Relaxed structures: Ag(111) on LaAlO3(11−20) (rhombohedral perovskite structure)

The metal film is strained to fit the substrate, and the learned potential PET-MAD placed it. DFT then relaxed the substrate's upper half and the film's two nearest planes, with the rest of the film rigid.

The substrate's slab alone (16 Al, 16 La and 48 O atoms), relaxed in r2SCAN+rVV10:
80
Lattice="-7.5637 0 0 0.0272 -10.6871 0 0 0 30.4126" pbc="T T F"
O -3.779 -9.016 5.5
O -7.526 -7.019 5.5
O -3.793 -3.673 5.5
O -7.539 -1.675 5.5
La -1.871 -8.017 6.418
O -1.878 -5.346 6.412
La -1.884 -2.674 6.418
O -1.891 -0.002 6.412
La -5.652 -8.018 6.457
O -5.66 -5.345 6.539
La -5.666 -2.674 6.457
O -5.673 -0.001 6.539
Al -3.737 -10.471 6.594
Al -0.005 -5.563 6.594
Al -3.751 -5.128 6.594
Al -0.018 -0.22 6.594
O -0.029 -9.258 7.616
O -3.713 -6.776 7.615
O -0.043 -3.914 7.616
O -3.727 -1.433 7.615
O -3.692 -9.49 8.091
O -0.05 -6.543 8.091
O -3.705 -4.147 8.091
O -0.064 -1.2 8.091
O -5.653 -8.016 9.063
O -5.666 -2.672 9.063
Al -7.531 -8.022 9.187
Al -3.774 -8.01 9.187
La -5.66 -5.345 9.209
La -1.877 -5.345 9.22
Al -7.544 -2.679 9.187
Al -3.788 -2.667 9.187
La -5.673 -0.001 9.209
La -1.891 -0.001 9.22
O -1.871 -8.016 9.293
O -1.885 -2.672 9.293
O -7.434 -9.426 10.464
O -3.871 -6.605 10.464
O -7.448 -4.082 10.464
O -3.884 -1.261 10.464
O -3.864 -9.277 10.614
O -7.441 -6.754 10.614
O -3.878 -3.933 10.614
O -7.455 -1.411 10.614
O -1.878 -5.344 11.786
O -1.891 -0.001 11.786
Al -3.768 -10.682 11.891
La -5.653 -8.017 11.869
La -1.871 -8.017 11.858
Al -7.537 -5.35 11.891
Al -3.781 -5.338 11.891
La -5.666 -2.673 11.869
La -1.885 -2.673 11.858
Al -7.551 -0.007 11.891
O -5.659 -5.344 12.015
O -5.673 0 12.015
O -0.044 -9.214 12.986
O -3.699 -6.819 12.986
O -0.057 -3.871 12.986
O -3.712 -1.475 12.986
O -3.706 -9.448 13.462
O -0.035 -6.585 13.463
O -3.72 -4.104 13.462
O -0.049 -1.242 13.463
Al 0.002 -8.235 14.483
O -5.653 -8.018 14.538
Al -3.744 -7.799 14.483
Al -0.012 -2.891 14.483
O -5.666 -2.674 14.538
Al -3.758 -2.455 14.483
La -5.66 -5.345 14.621
La -5.673 -0.001 14.621
O -1.871 -8.016 14.664
La -1.878 -5.346 14.659
O -1.885 -2.672 14.664
La -1.891 -0.002 14.659
O -7.52 -9.69 15.577
O -3.786 -6.345 15.577
O -7.534 -4.346 15.577
O -3.8 -1.001 15.577

The strained film alone (44 Ag atoms), relaxed in r2SCAN+rVV10:
44
Lattice="-7.5637 0 0 0.0272 -10.6871 0 0 0 30.4126" pbc="T T F"
Ag -1.726 -10.502 17.848
Ag -6.542 -9.53 17.848
Ag -3.794 -8.558 17.848
Ag -1.046 -7.587 17.848
Ag -5.861 -6.615 17.848
Ag -3.113 -5.644 17.848
Ag -0.365 -4.672 17.848
Ag -5.181 -3.701 17.848
Ag -2.433 -2.729 17.848
Ag -7.249 -1.758 17.848
Ag -4.501 -0.786 17.848
Ag -3.41 -10.194 20.172
Ag -0.662 -9.222 20.172
Ag -5.478 -8.251 20.172
Ag -2.73 -7.279 20.172
Ag -7.546 -6.307 20.172
Ag -4.798 -5.336 20.172
Ag -2.05 -4.364 20.172
Ag -6.866 -3.393 20.172
Ag -4.118 -2.421 20.172
Ag -1.37 -1.45 20.172
Ag -6.186 -0.478 20.172
Ag -5.098 -9.892 22.484
Ag -2.35 -8.921 22.484
Ag -7.166 -7.949 22.484
Ag -4.418 -6.978 22.484
Ag -1.67 -6.006 22.484
Ag -6.486 -5.034 22.484
Ag -3.738 -4.063 22.484
Ag -0.99 -3.091 22.484
Ag -5.805 -2.12 22.484
Ag -3.057 -1.148 22.484
Ag -0.309 -0.177 22.484
Ag -1.888 -10.54 24.837
Ag -6.703 -9.568 24.837
Ag -3.955 -8.597 24.837
Ag -1.207 -7.625 24.837
Ag -6.023 -6.654 24.837
Ag -3.275 -5.682 24.837
Ag -0.527 -4.71 24.837
Ag -5.343 -3.739 24.837
Ag -2.595 -2.767 24.837
Ag -7.411 -1.796 24.837
Ag -4.663 -0.824 24.837
